Relaxed structures: I4/mmm La2O2Te(103) on Pm-3m RbCaF3(110)

3 cells of La2O2Te(103) on 4 of RbCaF3(110), with [33-1] along [1-12]; the film is strained by +1.7% and −1.2% in the plane and +0.1% along its normal. The learned potential PET-MAD placed the film on the substrate, for up to three pairs of terminations. DFT then relaxed up to 6 Å on each side of the interface, with the rest of the substrate held and the rest of the film rigid, and the same atoms of each slab alone.

The interface (24 Ca, 72 F, 42 La, 42 O, 24 Rb and 21 Te atoms), relaxed in r2SCAN+rVV10:
225
Lattice="8.8753 6.2758 0 -8.8753 6.2758 0 0 0 51.84" pbc="T T F"
F -2.216 1.978 6.671
F 2.221 1.978 6.671
F -2.216 8.254 6.671
F 2.222 8.254 6.671
F -4.434 5.999 7.57
F 0.004 5.999 7.57
F 4.441 5.999 7.57
F 0.004 12.275 7.57
Ca -6.652 6.368 7.694
Ca -2.214 6.368 7.694
Ca 2.224 6.368 7.694
Ca 6.661 6.368 7.694
Rb 0.003 3.101 7.777
Rb -4.435 9.377 7.777
Rb 0.003 9.377 7.777
Rb 4.44 9.377 7.777
F -2.219 4.557 9.058
F 2.219 4.557 9.058
F -2.219 10.833 9.058
F 2.219 10.833 9.058
F -6.662 7.575 9.505
F -2.224 7.575 9.505
F 2.213 7.575 9.505
F 6.651 7.575 9.505
Ca -2.217 3.124 10.794
Ca 2.221 3.124 10.794
F -4.436 3.17 10.816
F 0.001 3.17 10.816
F 4.439 3.17 10.816
Ca -2.217 9.4 10.794
F 0.002 9.446 10.816
Ca 2.221 9.4 10.794
Rb -4.437 6.248 10.888
Rb 0.001 6.248 10.888
Rb 4.439 6.248 10.888
Rb 0.001 12.524 10.888
F -2.219 1.569 12.386
F 2.219 1.569 12.386
F -6.656 4.707 12.386
F -2.219 4.707 12.386
F 2.219 4.707 12.386
F 6.656 4.707 12.386
F -2.219 7.845 12.386
F 2.219 7.845 12.386
F 0 0 13.955
Rb -4.438 3.138 13.955
Rb 0 3.138 13.955
Rb 4.438 3.138 13.955
Ca -6.657 6.276 13.955
F -4.438 6.276 13.955
Ca -2.219 6.276 13.955
F 0 6.276 13.955
Ca 2.219 6.276 13.955
F 4.438 6.276 13.955
Ca 6.656 6.276 13.955
Rb 0 9.414 13.955
F -2.219 1.569 15.524
F 2.219 1.569 15.524
F -6.656 4.707 15.524
F -2.219 4.707 15.524
F 2.219 4.707 15.524
F 6.657 4.707 15.524
F -2.219 7.845 15.524
F 2.219 7.845 15.524
Rb 0 0 17.093
F -4.438 3.138 17.093
Ca -2.219 3.138 17.093
F 0 3.138 17.093
Ca 2.219 3.138 17.093
F 4.438 3.138 17.093
Rb -4.438 6.276 17.093
Rb 0 6.276 17.093
Rb 4.438 6.276 17.093
Ca -2.219 9.414 17.093
F 0 9.414 17.093
Ca 2.219 9.414 17.093
F -2.219 1.569 18.662
F 2.219 1.569 18.662
F -6.656 4.707 18.662
F -2.219 4.707 18.662
F 2.219 4.707 18.662
F 6.656 4.707 18.662
F -2.219 7.845 18.662
F 2.219 7.845 18.662
Rb 0.044 3.183 20.122
F 0.035 6.298 20.119
Rb -0.042 9.387 20.118
F -0.031 12.527 20.066
Rb 4.308 3.154 20.2
Ca -6.673 6.27 20.232
Ca -2.183 6.257 20.227
Ca 2.243 6.273 20.244
F 4.446 6.293 20.208
Ca 6.648 6.283 20.227
Rb 4.426 9.387 20.28
F -4.432 6.246 20.372
F 1.806 1.647 21.638
F 2.168 4.528 21.644
F -2.111 4.54 21.686
F -2.214 10.831 21.682
F 1.843 10.904 21.73
F -1.931 7.708 21.884
F 2.337 7.895 21.93
F 6.575 7.822 21.976
Rb 8.792 6.308 22.922
F -4.421 8.966 22.928
Rb 0.537 6.205 23.077
F -4.539 3.358 23.208
Rb 4.532 6.116 23.172
Rb -3.894 6.218 23.307
Ca -2.245 9.328 23.355
Ca -2.315 3.321 23.499
Ca 2.106 9.66 23.484
Ca 2.273 2.615 23.576
F -0.016 8.922 23.747
F -0.282 2.537 24.006
F -6.396 6.598 24.104
F 2.686 4.614 24.349
F -1.6 11.116 24.441
F -1.392 5.243 24.451
O 1.76 10.434 25.697
O 1.831 2.345 25.916
O 1.667 6.615 25.968
Te -3.349 8.508 26.416
La -6.294 6.423 26.484
La -0.549 10.59 26.527
La -0.429 2.316 26.58
La -0.608 6.448 26.573
Te -3.472 4.264 26.693
La 2.599 4.495 26.665
Te 5.471 6.57 26.689
La 2.542 8.512 26.884
O -8.496 6.426 27.213
O 0.342 4.403 27.346
O 0.266 8.561 27.417
O -0.999 2.272 28.882
O -1.082 6.447 28.884
O -1.074 10.66 28.863
Te 2.697 2.27 29.532
La 5.543 4.385 29.526
La -3.355 6.446 29.521
La 5.576 8.549 29.53
La -0.198 0.167 29.635
Te 2.655 6.459 29.647
Te 2.633 10.659 29.6
La -0.206 4.38 29.69
La -0.246 8.556 29.704
O -2.505 8.555 30.33
O -2.47 4.371 30.355
O 6.423 6.454 30.355
O 5.002 4.369 31.851
O -3.874 6.461 31.851
O 5.002 8.553 31.851
La 2.744 4.378 32.531
La -6.131 6.47 32.531
La 2.744 8.562 32.531
Te -0.142 2.281 32.586
Te -0.142 6.465 32.586
Te -0.142 10.649 32.586
La -3.021 4.366 32.655
La 5.855 6.458 32.655
La -3.021 8.55 32.655
O -5.283 4.37 33.335
O 3.592 6.462 33.335
O -5.283 8.554 33.335
O 2.213 4.369 34.845
O -6.662 6.461 34.845
O 2.213 8.553 34.845
La -0.044 0.194 35.525
La -0.044 4.378 35.525
La -0.044 8.562 35.525
Te -2.93 2.281 35.58
La 3.066 2.274 35.649
La -5.809 4.366 35.649
Te 5.945 4.373 35.58
Te -2.93 6.465 35.58
La 3.066 6.458 35.649
O 0.804 2.278 36.328
O 0.804 6.462 36.328
O 0.804 10.646 36.328
O -0.575 4.369 37.839
O 8.3 6.461 37.839
O -0.575 8.553 37.839
La -2.832 4.378 38.518
La 6.043 6.47 38.518
La -2.832 8.562 38.518
La 0.278 2.274 38.643
Te 3.157 4.373 38.574
Te -5.718 6.465 38.574
La 0.278 6.458 38.643
Te 3.157 8.557 38.574
La 0.278 10.642 38.643
O -1.984 2.278 39.322
O -1.984 6.462 39.322
O -1.984 10.646 39.322
O -3.346 4.373 40.812
O 5.529 6.465 40.812
O -3.346 8.557 40.812
La -5.592 4.374 41.445
La 3.283 6.466 41.445
La -5.592 8.558 41.445
La -2.462 2.281 41.649
Te 0.39 4.368 41.585
Te -8.485 6.46 41.585
La -2.463 6.465 41.649
Te 0.39 8.552 41.585
La -2.462 10.649 41.649
O 4.111 4.372 42.26
O -4.764 6.464 42.26
O 4.111 8.556 42.26
O 2.796 2.282 43.79
O -6.079 4.373 43.79
O 2.796 6.465 43.79
La 0.583 2.287 44.506
Te -2.409 4.378 44.527
La 3.684 4.373 44.52
La -5.191 6.465 44.52
La 0.583 6.471 44.506
Te 6.466 6.47 44.527
Te -2.409 8.562 44.527
La 3.684 8.557 44.52
La 0.583 10.655 44.506
O 1.432 4.372 45.187
O -7.444 6.464 45.187
O 1.432 8.556 45.187

The strained slab of I4/mmm La2O2Te(103) alone (42 La, 42 O and 21 Te atoms), relaxed in r2SCAN+rVV10:
105
Lattice="8.8753 6.2758 0 -8.8753 6.2758 0 0 0 33.6" pbc="T T F"
O 1.7 2.28 7.165
O 1.7 6.463 7.165
O 1.7 10.647 7.165
Te -3.332 4.372 7.843
La 2.56 4.373 7.845
La -6.316 6.465 7.845
Te 5.543 6.464 7.843
Te -3.332 8.556 7.843
La 2.56 8.556 7.845
La -0.548 2.28 7.856
La -0.548 6.464 7.856
La -0.548 10.648 7.856
O 0.343 4.372 8.571
O -8.533 6.463 8.571
O 0.343 8.555 8.571
O -0.986 2.28 10.119
O -0.986 6.463 10.119
O -0.986 10.647 10.119
La 5.584 4.372 10.731
La -3.291 6.463 10.731
La 5.584 8.555 10.731
Te 2.715 2.279 10.787
Te -6.161 4.37 10.787
Te 2.715 6.462 10.787
La -0.156 0.188 10.927
La -0.156 4.371 10.927
La -0.156 8.555 10.927
O -2.413 4.371 11.572
O 6.462 6.463 11.572
O -2.414 8.555 11.572
O 5.079 4.371 13.067
O -3.796 6.463 13.067
O 5.079 8.555 13.067
La 2.822 4.38 13.747
La -6.054 6.472 13.747
La 2.822 8.563 13.747
Te -0.065 2.283 13.802
Te -0.065 6.467 13.802
Te -0.065 10.651 13.802
La -2.943 4.368 13.871
La 5.932 6.46 13.871
La -2.943 8.552 13.871
O -5.206 4.372 14.551
O 3.67 6.464 14.551
O -5.206 8.556 14.551
O 2.291 4.371 16.061
O -6.585 6.463 16.061
O 2.291 8.555 16.061
La 0.033 0.196 16.741
La 0.033 4.38 16.741
La 0.033 8.563 16.741
Te -2.853 2.283 16.796
Te 6.023 4.375 16.796
Te -2.853 6.467 16.796
La 3.144 2.276 16.865
La -5.732 4.368 16.865
La 3.144 6.46 16.865
O 0.881 2.28 17.544
O 0.881 6.464 17.544
O 0.881 10.648 17.544
O -0.497 4.371 19.055
O 8.378 6.463 19.055
O -0.497 8.555 19.055
La -2.755 4.38 19.734
La 6.12 6.472 19.734
La -2.755 8.563 19.734
Te 3.234 4.375 19.79
Te -5.641 6.467 19.79
Te 3.234 8.559 19.79
La 0.355 2.276 19.859
La 0.355 6.46 19.859
La 0.355 10.644 19.859
O -1.907 2.28 20.538
O -1.907 6.464 20.538
O -1.907 10.648 20.538
O -3.269 4.375 22.028
O 5.607 6.467 22.028
O -3.269 8.559 22.028
La -5.515 4.376 22.661
La 3.361 6.468 22.661
La -5.515 8.56 22.661
Te 0.468 4.37 22.801
Te -8.407 6.462 22.801
Te 0.468 8.554 22.801
La -2.385 2.283 22.865
La -2.385 6.467 22.865
La -2.385 10.651 22.865
O 4.189 4.374 23.476
O -4.686 6.466 23.476
O 4.189 8.558 23.476
O 2.873 2.284 25.006
O -6.002 4.375 25.006
O 2.873 6.468 25.006
La 0.66 2.289 25.722
Te -2.332 4.38 25.743
La 3.762 4.375 25.736
La -5.113 6.467 25.736
La 0.66 6.473 25.722
Te 6.544 6.472 25.743
Te -2.332 8.564 25.743
La 3.762 8.559 25.736
La 0.66 10.657 25.722
O 1.509 4.374 26.403
O -7.366 6.466 26.403
O 1.509 8.558 26.403
